Relaxed point defects in In2AlGaO6 (P-6m2)

Each is one defect in a periodic cell, named by the atoms that it adds and removes. Nearby atoms may have rearranged, and its site needn't be the most stable one. Unless it was free, the lattice is the bulk crystal's, which may come from another functional.

O in place of one In atom (Al9Ga9In17O55, charge +1, atomic moments summing to 1.8 μB), loosely relaxed in r2SCAN:
90
Lattice="9.8616 0 0 4.9308 8.5404 0 0 0 11.9581" pbc="T T T"
Al 6.567 1.903 -0.001
Al 9.868 1.963 0.033
Al 4.936 4.724 -0.001
O 9.86 5.685 0.018
Al 13.058 7.531 0.023
Al 6.64 7.555 0.03
O 4.953 2.852 0.095
O 4.923 8.528 0.071
O 9.854 2.005 1.815
O 8.205 4.729 1.84
O 6.663 7.529 1.815
O 12.924 7.451 1.777
O 3.284 1.888 1.868
O 6.637 1.856 1.907
O 11.468 4.679 1.851
O 4.928 4.809 1.907
O 9.793 7.581 1.851
In 4.93 2.839 2.913
In 8.262 2.836 2.889
In 6.593 5.726 2.882
In 9.84 5.673 2.889
In 13.071 5.68 2.868
In 11.464 8.471 2.865
In 3.22 0.001 2.96
In 1.613 2.776 2.957
O 14.546 8.391 3.486
O 8.516 0.56 4
O 4.98 0.936 3.992
O 3.302 3.831 3.992
O 6.596 3.805 3.97
O 9.84 3.793 4.018
O 8.208 6.615 4.016
O 11.456 6.609 4.017
O 4.746 7.096 3.999
O 1.739 0.997 4.119
O 6.654 0.02 5.913
O 8.207 2.746 5.851
Ga 6.574 3.792 5.94
O 3.349 5.744 5.909
O 6.487 5.729 5.854
Ga 4.976 0.94 5.956
Ga 1.715 0.982 6.028
O 4.935 2.846 5.981
O 11.524 2.889 6.005
Ga 3.303 3.83 5.957
Ga 9.851 3.771 5.964
Ga 8.197 6.641 5.965
Ga 11.519 6.645 5.962
O 8.272 8.53 6.001
O 9.853 5.684 6.062
O 0.056 0.024 6.18
Ga 8.266 0.914 6.178
Ga 4.928 6.691 6.187
O 4.977 0.919 7.932
O 9.826 3.721 7.939
O 3.288 3.842 7.931
O 6.632 3.823 7.898
O 8.141 6.641 7.938
O 11.561 6.666 7.939
O 1.696 0.971 7.989
O 8.207 0.951 8.063
O 4.929 6.62 8.068
In 4.946 2.85 8.908
In 9.856 5.683 8.885
In 0.03 0.01 9.028
In 1.663 2.852 9.049
In 3.309 0.004 9.053
In 8.214 2.853 9.111
In 3.278 5.675 9.118
In 6.584 5.677 9.109
In 11.493 8.533 9.111
O 3.349 1.927 10.084
O 6.533 1.929 10.093
O 9.874 1.855 10.147
O 4.945 4.682 10.094
O 11.445 4.748 10.069
O 8.262 4.765 10.084
O 9.846 7.527 10.069
O 6.552 7.612 10.145
O 13.181 7.605 10.158
O 3.308 0.016 11.903
O 6.511 0.021 11.906
O 1.674 2.842 11.905
O 8.189 2.857 11.914
Al 8.226 4.743 11.946
Al 11.486 4.715 11.949
O 3.278 5.615 11.902
O 6.574 5.654 11.919
Al 9.836 7.577 11.949
Al 3.307 1.902 11.955

O in place of one In atom (Al9Ga9In17O55, charge -1), loosely relaxed in r2SCAN:
90
Lattice="9.8616 0 0 4.9308 8.5404 0 0 0 11.9581" pbc="T T T"
O 9.86 5.684 0.05
Al 13.134 7.576 0.02
O 14.769 8.517 0.035
Al 9.865 1.867 0.051
O 4.958 2.856 0.077
Al 6.558 7.596 0.051
O 3.3 1.898 1.839
O 9.857 2.076 1.827
O 8.183 4.711 1.846
O 11.498 4.679 1.847
O 12.849 7.413 1.752
O 6.731 7.481 1.829
O 9.809 7.607 1.847
O 6.633 1.862 1.889
O 4.937 4.803 1.892
In 9.84 5.673 2.838
In 4.93 2.838 2.886
In 8.269 2.807 2.923
In 6.581 5.736 2.921
In 13.092 5.705 2.889
In 11.492 8.474 2.891
In 3.22 0.001 2.951
In 1.619 2.778 2.953
O 14.537 8.388 3.593
O 5.001 0.951 3.998
O 3.332 3.847 3.998
O 6.579 3.788 3.978
O 9.845 3.82 4.032
O 8.239 6.604 4.031
O 11.422 6.587 4.028
O 8.405 0.564 4.062
O 4.679 7 4.065
O 1.94 1.112 4.153
O 8.202 2.757 5.846
O 6.489 5.72 5.838
O 6.633 0.007 5.944
Ga 4.968 0.93 5.949
Ga 3.293 3.83 5.949
Ga 6.57 3.789 5.942
O 3.325 5.732 5.946
Ga 1.734 0.998 5.998
O 4.928 2.841 6.032
O 11.513 2.916 6.043
Ga 9.848 3.779 5.969
Ga 8.198 6.633 5.968
Ga 11.505 6.639 5.963
O 8.285 8.506 6.046
Ga 8.272 0.903 6.122
O 9.848 5.682 6.112
Ga 4.919 6.709 6.119
O 0.08 0.045 6.188
O 4.978 0.911 7.938
O 9.81 3.72 7.94
O 3.282 3.845 7.938
O 6.641 3.831 7.897
O 8.13 6.624 7.939
O 11.549 6.663 7.938
O 1.709 0.982 7.986
O 8.201 0.954 8.028
O 4.933 6.619 8.026
In 4.947 2.85 8.878
In 9.85 5.68 8.868
In 0.025 0.008 9.033
In 3.303 -0.001 9.047
In 8.216 2.848 9.119
In 1.658 2.852 9.052
In 3.278 5.679 9.105
In 6.578 5.682 9.121
In 11.493 8.531 9.11
O 3.36 1.931 10.072
O 6.527 1.938 10.075
O 9.876 1.874 10.12
O 4.945 4.675 10.076
O 8.265 4.764 10.092
O 11.438 4.753 10.07
O 9.838 7.518 10.069
O 6.569 7.605 10.12
O 13.153 7.586 10.116
O 3.293 0.027 11.893
O 6.516 0.037 11.869
Al 3.307 1.903 11.941
O 1.677 2.828 11.89
O 8.185 2.839 11.891
Al 11.498 4.709 11.95
O 3.297 5.613 11.873
O 6.56 5.654 11.892
Al 9.833 7.591 11.949
Al 6.569 1.904 11.952
Al 4.938 4.726 11.953
Al 8.217 4.733 11.957

O in place of one In atom (Al9Ga9In17O55, charge -3), loosely relaxed in r2SCAN:
90
Lattice="9.8616 0 0 4.9308 8.5404 0 0 0 11.9581" pbc="T T T"
Al 9.854 1.898 0.017
O 3.286 5.661 0.015
Al 9.853 7.623 0.007
Al 13.156 7.61 0.01
O 6.837 7.428 1.717
O 3.295 1.943 1.831
O 6.524 1.902 1.834
O 9.878 2.094 1.78
O 4.973 4.733 1.813
O 8.218 4.736 1.838
O 11.452 4.697 1.821
O 12.978 7.549 1.785
O 9.893 7.611 1.853
In 13.098 5.709 2.718
In 8.249 2.785 2.891
In 6.594 5.747 2.922
In 9.861 5.696 2.91
In 8.149 8.538 2.9
In 6.64 0.005 2.985
In 11.452 2.772 2.971
In 4.924 2.863 2.98
O 4.906 0.939 4.006
O 3.244 3.835 3.991
O 6.612 3.823 3.994
O 9.835 3.82 4.044
O 8.307 6.637 4.038
O 11.514 6.599 4.029
O 1.848 1.041 4.1
O 8.029 1.098 4.11
O 5.547 7.312 4.089
O 4.71 6.006 4.192
Ga 1.629 0.963 5.943
O 4.922 2.87 5.939
Ga 3.269 3.836 5.938
Ga 6.569 3.831 5.946
Ga 4.917 0.951 5.95
Ga 8.172 0.991 5.963
O 11.493 2.888 6.012
Ga 9.862 3.813 5.985
O 6.598 5.705 6.025
Ga 8.223 6.642 5.971
Ga 4.967 6.717 6.004
Ga 11.494 6.652 5.974
O 11.47 8.526 5.998
O 8.211 2.906 6.119
O 9.867 5.7 6.055
O 8.223 8.525 6.108
O 9.809 0.082 6.167
O 13.122 5.731 6.213
O 4.954 0.983 7.94
O 3.275 3.766 7.938
O 1.64 0.994 7.958
O 8.147 0.954 7.981
O 6.529 3.836 7.954
O 9.887 3.807 7.978
O 8.201 6.622 7.976
O 4.988 6.671 7.977
O 11.458 6.706 7.985
In 3.289 0.016 8.94
In 13.136 5.712 8.889
In 9.85 0.03 8.998
In 4.917 2.865 9.008
In 8.2 2.864 8.953
In 9.856 5.708 9.021
In 6.557 0.02 9.108
In 11.503 2.86 9.073
In 6.573 5.702 9.1
O 3.302 1.893 10.06
O 9.823 1.908 10.09
O 6.561 1.952 10.075
O 8.244 4.723 10.08
O 4.863 4.764 10.057
O 11.518 4.791 10.071
O 6.594 7.637 10.084
O 9.82 7.597 10.087
O 13.167 7.565 10.091
O 6.553 0.041 11.849
O 1.672 2.857 11.844
O 6.558 5.646 11.82
O 0.011 0.002 11.936
O 3.327 0.063 11.913
Al 3.298 1.915 11.937
Al 6.554 1.921 11.946
O 8.173 2.848 11.926
O 4.92 2.863 11.896
Al 4.925 4.738 11.92
Al 11.498 4.74 11.93
O 9.852 5.705 11.928
Al 6.595 7.61 11.944
Al 8.206 4.731 11.954

O in place of one In atom (Al9Ga9In17O55, charge -5), loosely relaxed in r2SCAN:
90
Lattice="9.8616 0 0 4.9308 8.5404 0 0 0 11.9581" pbc="T T T"
O 3.361 1.931 1.782
O 6.535 1.928 1.777
O 9.878 2.077 1.757
O 4.931 4.694 1.78
O 11.535 4.744 1.806
O 8.239 4.753 1.787
O 6.749 7.525 1.755
O 13.022 7.511 1.775
O 9.874 7.617 1.805
In 8.264 2.825 2.845
In 6.576 5.745 2.831
In 9.855 5.689 2.849
In 3.256 0.007 2.891
In 1.636 2.814 2.87
In 11.607 8.533 2.947
In 4.962 2.861 2.981
In 13.196 5.782 2.961
O 11.385 6.574 3.932
O 4.936 0.923 3.967
O 1.924 1.118 4.037
O 3.27 3.803 3.962
O 6.647 3.844 3.95
O 9.878 3.815 3.993
O 8.24 6.638 3.994
O 7.872 1.259 4.08
O 5.035 6.21 4.077
O 13.134 7.596 5.28
Ga 8.259 0.818 5.855
Ga 1.761 1.017 5.907
O 4.974 2.869 5.88
Ga 3.31 3.726 5.947
Ga 6.639 3.832 5.89
Ga 9.882 3.842 5.942
Ga 8.269 6.636 5.944
Ga 11.632 6.713 5.913
Ga 4.823 6.75 5.852
Ga 4.881 1 5.95
O 9.919 5.726 5.999
O 8.256 8.523 6.037
O 0.236 0.141 6.054
O 8.27 2.902 6.095
O 11.513 2.889 6.061
O 6.647 5.71 6.116
O 3.265 5.47 6.245
O 6.365 0.089 6.29
O 8.285 0.942 7.898
O 6.54 3.766 7.927
O 4.94 6.704 7.894
O 1.706 0.977 8.024
O 4.831 1.063 8.023
O 3.344 3.678 8.019
O 9.909 3.842 7.967
O 11.502 6.626 7.957
O 8.29 6.674 7.967
In 6.57 0.027 8.809
In 6.589 5.709 8.844
In 8.237 2.851 8.886
In 3.311 5.683 8.856
In 0.02 0.011 8.997
In 1.663 2.851 9.027
In 9.893 5.711 9.048
In 3.299 0.014 9.065
In 4.953 2.861 9.144
O 6.649 1.872 10.033
O 8.206 4.747 10.036
O 4.963 4.825 10.034
O 13.144 7.594 10.042
O 3.272 1.902 10.13
O 9.847 1.925 10.078
O 11.544 4.759 10.075
O 6.582 7.552 10.077
O 9.913 7.618 10.072
O 4.967 2.867 11.8
O 0.014 0.006 11.898
O 3.323 0.021 11.868
O 6.582 0.034 11.896
Al 3.309 1.911 11.936
Al 6.595 1.9 11.904
Al 9.87 1.908 11.947
O 1.679 2.862 11.892
O 8.197 2.866 11.89
Al 8.214 4.743 11.893
Al 11.549 4.749 11.934
Al 4.946 4.76 11.906
O 3.32 5.679 11.884
O 6.581 5.664 11.908
O 9.873 5.699 11.886
Al 6.587 7.591 11.945
Al 9.894 7.625 11.933
Al 13.156 7.595 11.933

O in place of one In atom (Al9Ga9In17O55, charge +2, atomic moments summing to 0.9 μB), loosely relaxed in r2SCAN:
90
Lattice="9.8616 0 0 4.9308 8.5404 0 0 0 11.9581" pbc="T T T"
Al 6.568 1.902 0.003
Al 9.871 1.964 0.042
Al 4.936 4.727 0.004
O 9.86 5.684 0.012
Al 13.069 7.539 0.031
Al 6.641 7.552 0.034
O 4.951 2.851 0.111
O 4.936 8.53 0.063
O 9.859 1.979 1.831
O 8.218 4.737 1.845
O 11.476 4.717 1.844
O 6.641 7.543 1.827
O 13.011 7.503 1.812
O 9.827 7.567 1.843
O 3.279 1.884 1.877
O 6.637 1.853 1.915
O 4.926 4.813 1.916
In 4.938 2.844 2.921
In 8.265 2.844 2.884
In 11.48 2.815 2.904
In 6.601 5.725 2.878
In 9.845 5.676 2.91
In 13.079 5.683 2.875
In 8.184 8.523 2.901
In 11.469 8.477 2.87
O 14.5 8.368 3.424
O 8.53 0.56 3.987
O 4.95 0.928 3.983
O 3.284 3.81 3.984
O 6.602 3.807 3.967
O 9.859 3.79 4.01
O 8.214 6.634 4.006
O 11.469 6.618 4.012
O 4.754 7.11 3.984
O 1.698 0.968 4.112
O 8.209 2.738 5.829
O 6.48 5.733 5.827
O 6.645 0.029 5.889
Ga 6.575 3.791 5.934
O 3.353 5.73 5.884
O 3.291 0.016 5.958
Ga 4.959 0.944 5.951
O 1.661 2.838 5.966
O 4.936 2.845 5.968
Ga 3.299 3.812 5.954
Ga 9.851 3.766 5.956
O 9.853 5.686 6.04
Ga 8.189 6.641 5.956
Ga 11.522 6.646 5.959
Ga 1.667 0.961 6.122
O 0.028 0.009 6.158
Ga 8.245 0.918 6.214
Ga 4.921 6.671 6.215
O 4.958 0.908 7.919
O 9.84 3.717 7.923
O 3.273 3.832 7.922
O 6.635 3.824 7.893
O 8.144 6.657 7.92
O 11.57 6.671 7.926
O 1.671 0.959 8.034
O 8.21 0.951 8.083
O 4.932 6.622 8.083
In 4.942 2.847 8.906
In 9.859 5.686 8.877
In 0.022 0.004 9.083
In 3.311 0.001 9.073
In 1.662 2.857 9.073
In 8.215 2.858 9.111
In 3.276 5.673 9.114
In 6.59 5.673 9.109
In 11.488 8.532 9.109
O 3.349 1.926 10.091
O 6.527 1.927 10.096
O 4.939 4.678 10.097
O 8.269 4.767 10.08
O 11.448 4.759 10.07
O 9.854 7.525 10.07
O 9.873 1.871 10.158
O 6.568 7.601 10.153
O 13.178 7.603 10.161
O 3.316 0.011 11.927
O 6.527 0.011 11.926
O 1.677 2.855 11.927
O 8.19 2.858 11.93
Al 8.23 4.745 11.948
Al 11.486 4.733 11.942
O 3.279 5.638 11.922
O 6.576 5.652 11.932
Al 9.85 7.567 11.941
Al 3.312 1.905 11.955

O in place of one In atom (Al9Ga9In17O55, charge -2, atomic moments summing to 0.9 μB), loosely relaxed in r2SCAN:
90
Lattice="9.8616 0 0 4.9308 8.5404 0 0 0 11.9581" pbc="T T T"
Al 9.861 1.887 0.034
Al 6.582 7.59 0.018
Al 9.848 7.611 0.012
Al 13.128 7.595 0.024
O 3.315 1.923 1.834
O 6.542 1.919 1.842
O 9.878 2.056 1.8
O 8.259 4.692 1.839
O 11.456 4.71 1.837
O 6.778 7.444 1.783
O 12.932 7.492 1.779
O 4.94 4.737 1.852
O 9.846 7.591 1.87
In 6.629 5.66 2.833
In 13.091 5.707 2.798
In 3.217 0.001 2.938
In 8.27 2.757 2.922
In 11.471 2.8 2.924
In 9.854 5.696 2.946
In 11.557 8.539 2.944
In 4.925 2.829 2.979
O 5.229 7.818 3.608
O 4.933 0.913 4.012
O 6.582 3.842 4.001
O 9.855 3.815 4.049
O 3.296 3.878 3.994
O 8.202 6.61 4.04
O 11.491 6.612 4.041
O 7.994 1.075 4.116
O 1.953 1.16 4.133
O 4.828 6.57 4.051
Ga 4.931 0.936 5.949
Ga 3.288 3.821 5.945
O 0.005 0.008 5.987
Ga 1.661 0.979 5.956
Ga 8.206 0.963 5.959
O 4.93 2.85 5.953
Ga 6.571 3.816 5.953
Ga 9.858 3.814 5.992
O 3.318 5.728 6.031
O 6.537 5.727 6.003
O 9.856 5.706 6.035
Ga 8.209 6.64 5.987
Ga 11.504 6.642 5.983
O 8.216 2.891 6.079
O 11.504 2.908 6.079
Ga 4.933 6.683 6.147
O 8.236 8.512 6.083
O 11.489 8.515 6.066
O 4.936 0.968 7.94
O 3.305 3.816 7.942
O 6.552 3.827 7.943
O 1.618 0.944 7.951
O 8.233 0.93 7.955
O 9.861 3.806 7.98
O 8.192 6.611 7.973
O 11.512 6.628 7.973
O 4.934 6.673 8.042
In 3.284 0.001 8.975
In 6.565 0.002 9.018
In 1.648 2.846 9.006
In 8.209 2.842 8.981
In 4.927 2.851 9.003
In 9.857 5.696 9.038
In 13.136 5.688 9.048
In 9.858 0.018 9.11
In 6.579 5.685 9.09
O 3.291 1.894 10.057
O 6.569 1.91 10.058
O 9.856 1.914 10.105
O 4.917 4.737 10.081
O 8.23 4.719 10.088
O 11.495 4.738 10.085
O 6.596 7.594 10.111
O 9.842 7.593 10.075
O 13.122 7.584 10.116
O 3.3 0.034 11.916
O 6.528 0.037 11.894
Al 3.295 1.902 11.94
Al 6.558 1.903 11.945
O 1.677 2.84 11.892
O 4.927 2.85 11.907
O 8.182 2.827 11.91
Al 4.927 4.72 11.944
Al 11.498 4.718 11.947
O 3.289 5.637 11.93
O 6.569 5.633 11.902
O 9.856 5.696 11.921
O 4.93 8.52 11.938
Al 8.223 4.707 11.951

O in place of one In atom (Al9Ga9In17O55, charge -4, atomic moments summing to 0.9 μB), loosely relaxed in r2SCAN:
90
Lattice="9.8616 0 0 4.9308 8.5404 0 0 0 11.9581" pbc="T T T"
O 9.881 2.114 1.743
O 6.763 7.501 1.748
O 3.323 1.918 1.776
O 6.56 1.92 1.775
O 4.94 4.721 1.773
O 8.237 4.757 1.806
O 11.559 4.752 1.823
O 13.008 7.502 1.77
O 9.894 7.637 1.824
In 3.241 0.006 2.888
In 6.688 0.026 2.944
In 1.624 2.801 2.888
In 8.272 2.838 2.863
In 4.955 2.865 2.899
In 6.591 5.742 2.859
In 9.898 5.716 2.861
In 3.356 5.775 2.952
O 4.914 0.965 3.95
O 1.822 1.048 4.021
O 3.28 3.767 3.95
O 6.618 3.811 3.963
O 9.887 3.856 4.002
O 8.276 6.634 4.002
O 11.471 6.629 3.995
O 7.963 1.226 4.066
O 5.038 6.204 4.094
O 13.336 7.686 5.345
Ga 8.175 0.924 5.915
Ga 1.728 0.997 5.883
Ga 4.873 0.992 5.915
Ga 3.283 3.726 5.915
Ga 6.619 3.825 5.903
Ga 9.88 3.839 5.949
Ga 4.883 6.609 5.925
Ga 8.266 6.642 5.95
O 4.953 2.869 5.982
O 11.497 2.867 6.026
O 9.919 5.731 6.049
Ga 11.606 6.708 5.957
O 8.239 8.528 6.024
O 6.384 0.054 6.117
O 8.257 2.897 6.07
O 3.209 5.496 6.131
O 6.645 5.703 6.088
O 0.181 0.106 6.247
O 8.2 0.963 7.907
O 6.576 3.794 7.927
O 4.927 6.617 7.908
O 1.717 0.99 7.974
O 4.887 0.99 7.984
O 3.298 3.735 7.987
O 9.898 3.809 7.952
O 8.249 6.675 7.955
O 11.538 6.671 7.957
In 0.015 0.009 8.89
In 3.303 0.012 9.047
In 6.573 0.02 8.966
In 1.659 2.854 9.045
In 4.947 2.856 9.003
In 8.233 2.861 8.96
In 3.297 5.684 8.966
In 6.594 5.7 8.952
In 9.886 5.712 8.965
O 6.604 1.912 10.036
O 4.959 4.763 10.033
O 8.249 4.764 10.044
O 13.183 7.613 10.045
O 3.308 1.91 10.085
O 9.85 1.888 10.057
O 11.501 4.78 10.067
O 6.557 7.586 10.056
O 9.891 7.577 10.07
O 3.323 0.021 11.848
O 1.683 2.871 11.845
O 3.32 5.679 11.845
O 0.02 0.012 11.927
O 6.579 0.036 11.855
Al 3.315 1.914 11.917
Al 6.584 1.912 11.902
Al 9.873 1.902 11.938
O 4.954 2.86 11.857
O 8.196 2.872 11.86
Al 4.948 4.746 11.899
Al 8.226 4.751 11.913
Al 11.54 4.758 11.938
O 6.584 5.662 11.861
O 9.878 5.705 11.936
Al 6.58 7.6 11.94
Al 9.89 7.616 11.938
Al 13.177 7.605 11.943

Ga in place of one O atom (Al9Ga10In18O53, charge +1), loosely relaxed in r2SCAN:
90
Lattice="9.8616 0 0 4.9308 8.5404 0 0 0 11.9581" pbc="T T T"
Al 6.545 1.89 0.011
Al 4.912 4.72 0.009
Al 8.222 4.747 0.029
Al 11.487 4.735 0.002
Al 9.844 7.582 0.001
O 14.778 8.533 0.045
O 4.889 2.818 0.11
O 9.855 5.69 0.084
O 12.936 7.47 1.714
O 9.904 2.024 1.795
O 4.916 4.786 1.849
O 6.712 7.571 1.79
O 3.188 1.836 1.909
O 6.615 1.863 1.856
O 8.18 4.717 1.882
O 11.516 4.717 1.87
O 9.841 7.615 1.871
In 14.726 8.499 2.221
In 4.919 2.837 2.815
In 9.855 5.691 2.858
In 8.212 2.83 3.007
In 11.49 2.85 3.007
In 6.559 5.692 2.985
In 13.124 5.687 2.963
In 8.213 8.523 3.018
In 11.491 8.519 2.964
O 8.42 0.772 3.702
O 4.888 6.889 3.679
O 4.94 0.977 4.003
O 3.317 3.781 3.997
O 6.507 3.761 3.969
O 9.861 3.814 4.025
O 8.228 6.628 4.026
O 11.489 6.634 4.04
O 1.455 0.835 4.15
Ga 14.678 8.461 4.934
O 8.167 2.936 5.909
O 6.614 5.615 5.922
O 3.397 5.726 5.946
O 3.362 0.024 5.952
O 6.679 0.087 5.955
Ga 5.01 0.952 5.97
O 1.7 2.916 5.957
Ga 6.54 3.782 5.983
Ga 9.859 3.818 5.988
Ga 3.328 3.858 5.969
Ga 8.226 6.637 5.988
Ga 11.586 6.692 5.998
Ga 1.83 1.072 6.103
O 4.922 2.842 6.063
O 9.904 5.726 6.088
Ga 8.296 1.118 6.313
Ga 5.08 6.609 6.305
O 1.586 0.915 7.939
O 9.838 3.728 7.944
O 8.146 6.662 7.944
O 4.939 0.908 7.956
O 3.259 3.825 7.96
O 6.595 3.806 7.993
O 11.579 6.684 7.95
O 8.2 0.981 8.156
O 4.941 6.613 8.151
In 4.922 2.841 8.937
In 9.863 5.695 8.856
In 11.501 2.865 9.048
In 13.122 5.658 9.138
In 8.23 8.53 9.052
In 11.462 8.537 9.127
In 14.786 8.539 9.139
In 8.197 2.883 9.171
In 6.593 5.659 9.158
O 3.284 1.898 10.068
O 6.504 1.932 10.128
O 9.897 1.893 10.119
O 4.929 4.667 10.128
O 8.285 4.788 10.117
O 11.417 4.759 10.083
O 9.834 7.509 10.081
O 6.582 7.62 10.117
O 13.138 7.588 10.115
O 3.318 0.015 11.904
O 6.509 0.002 11.872
Al 9.877 1.991 11.927
O 1.673 2.865 11.913
O 8.205 2.857 11.905
O 3.257 5.636 11.867
O 6.578 5.676 11.911
Al 13.019 7.518 11.896
Al 6.664 7.557 11.925
Al 3.273 1.888 11.955

Ga in place of one O atom (Al9Ga10In18O53, charge +3), loosely relaxed in r2SCAN:
90
Lattice="9.8616 0 0 4.9308 8.5404 0 0 0 11.9581" pbc="T T T"
Al 11.504 4.754 0.019
O 3.287 5.664 0.021
O 9.858 5.663 0.021
O 4.958 2.848 0.066
O 8.187 2.847 0.067
O 8.267 8.527 0.082
O 14.739 8.528 0.084
O 3.218 1.985 1.844
O 9.929 1.985 1.846
O 6.574 7.499 1.784
O 9.995 7.516 1.844
O 13.013 7.518 1.845
O 6.575 1.822 1.897
O 11.505 4.68 1.87
O 4.928 4.774 1.888
O 8.22 4.775 1.888
In 8.333 8.538 2.483
In 14.677 8.538 2.484
In 4.942 2.839 2.904
In 8.208 2.839 2.908
In 6.574 5.636 2.948
In 3.273 5.668 2.909
In 9.877 5.667 2.91
In 11.505 2.862 3.042
In 11.505 8.536 3.112
O 4.805 0.916 3.971
O 8.346 0.916 3.972
O 3.316 3.806 4.016
O 6.576 3.758 4.009
O 9.834 3.808 4.018
O 11.506 6.571 4.02
O 5.102 6.846 4.054
O 8.042 6.848 4.057
Ga 6.576 8.326 4.411
O 6.577 0.025 5.826
O 1.645 2.809 5.795
O 0.248 0.068 5.95
O 3.043 0.072 5.949
Ga 4.892 0.946 5.929
Ga 8.262 0.945 5.928
O 4.927 2.83 5.989
O 8.228 2.83 5.99
Ga 3.31 3.808 5.981
Ga 6.577 3.763 5.966
Ga 9.843 3.811 5.98
O 3.325 5.71 5.964
O 6.577 5.662 5.967
O 9.827 5.713 5.963
Ga 11.507 6.651 5.968
Ga 4.955 6.611 6.081
Ga 8.196 6.614 6.081
Ga 1.645 1.176 6.571
O 4.876 0.869 7.876
O 8.271 0.87 7.876
O 3.212 3.738 7.93
O 9.937 3.741 7.931
O 6.575 3.802 7.926
O 11.505 6.658 7.901
O 4.962 6.671 7.979
O 8.188 6.672 7.981
O 1.643 1.009 8.317
In 4.932 2.824 8.927
In 8.217 2.825 8.926
In 3.284 5.669 8.962
In 9.863 5.67 8.964
In 11.504 8.538 8.997
In 6.573 5.652 9.102
In 8.267 8.509 9.154
In 14.741 8.509 9.153
In 11.505 2.901 9.326
O 6.574 1.892 10.048
O 3.393 1.884 10.131
O 9.753 1.883 10.131
O 4.888 4.703 10.07
O 8.257 4.703 10.07
O 11.504 4.843 10.107
O 9.89 7.541 10.092
O 13.117 7.542 10.092
O 6.572 7.579 10.141
O 11.503 2.853 11.826
Al 3.321 1.939 11.944
Al 6.573 1.878 11.947
Al 9.825 1.939 11.945
Al 4.925 4.723 11.943
Al 8.221 4.723 11.944
O 6.572 5.632 11.905
Al 6.574 7.517 11.93
Al 9.93 7.542 11.927
Al 13.078 7.543 11.928
O 11.502 8.539 11.905

Ga in place of one O atom (Al9Ga10In18O53, charge +5), loosely relaxed in r2SCAN:
90
Lattice="9.8616 0 0 4.9308 8.5404 0 0 0 11.9581" pbc="T T T"
Al 3.308 1.961 0
Al 9.836 1.959 0
Al 11.503 4.767 0.021
Al 6.572 7.617 0.013
O 3.349 0.023 0.064
O 9.795 0.022 0.063
O 4.951 2.823 0.058
O 8.191 2.821 0.061
O 6.571 5.687 0.115
O 4.81 4.71 1.847
O 8.337 4.712 1.844
O 10.014 7.504 1.82
O 12.997 7.506 1.821
O 6.573 7.737 1.84
O 6.57 1.88 1.941
O 3.209 1.964 1.906
O 9.937 1.963 1.906
O 11.501 4.802 1.86
In 3.466 0.002 2.51
In 9.684 0.001 2.516
In 6.574 5.608 2.507
In 11.503 2.992 2.906
In 6.575 0.007 3.032
In 4.937 2.857 2.977
In 8.209 2.857 2.971
In 9.871 5.705 2.987
In 13.138 5.704 2.983
O 5.093 6.774 3.796
O 8.059 6.775 3.79
O 4.807 0.901 3.986
O 8.343 0.904 3.986
O 3.276 3.813 4.023
O 9.87 3.811 4.023
O 6.577 3.92 3.977
O 11.507 6.635 4.051
Ga 6.579 7.406 4.679
O 1.646 2.694 5.773
O 5.215 8.44 5.813
O 7.941 8.438 5.814
O 6.578 0.033 5.909
Ga 4.917 0.955 5.907
Ga 8.238 0.955 5.907
O 4.945 2.846 5.941
O 8.21 2.847 5.946
Ga 6.577 3.822 5.899
O 3.336 5.716 5.899
O 9.818 5.715 5.893
Ga 3.29 3.775 5.967
Ga 9.864 3.774 5.967
O 6.579 5.906 5.954
Ga 11.508 6.662 5.988
Ga 4.826 6.608 6.385
Ga 8.33 6.606 6.389
Ga 1.648 1.029 6.487
O 4.798 0.869 7.828
O 8.353 0.867 7.829
O 6.574 3.915 7.842
O 3.225 3.787 7.898
O 9.925 3.79 7.9
O 11.503 6.615 7.91
O 1.644 0.929 8.246
O 4.939 6.672 8.168
O 8.213 6.669 8.171
In 6.574 0.014 8.897
In 4.936 2.842 8.877
In 8.212 2.841 8.872
In 9.887 5.668 9.119
In 13.122 5.67 9.113
In 11.504 2.874 9.187
In 6.573 5.653 9.194
In 3.332 0.017 9.262
In 9.815 0.017 9.262
O 6.573 1.91 9.969
O 3.355 1.951 10.121
O 9.789 1.952 10.12
O 4.924 4.674 10.1
O 8.219 4.67 10.101
O 11.506 4.753 10.117
O 9.941 7.602 10.09
O 13.068 7.6 10.09
O 6.573 7.58 10.195
O 6.573 0.055 11.934
Al 6.571 1.896 11.932
O 11.502 2.862 11.927
Al 4.871 4.7 11.942
Al 8.272 4.698 11.941
O 9.866 5.69 11.893
O 13.138 5.69 11.898
Al 9.955 7.573 11.922
Al 13.053 7.573 11.923
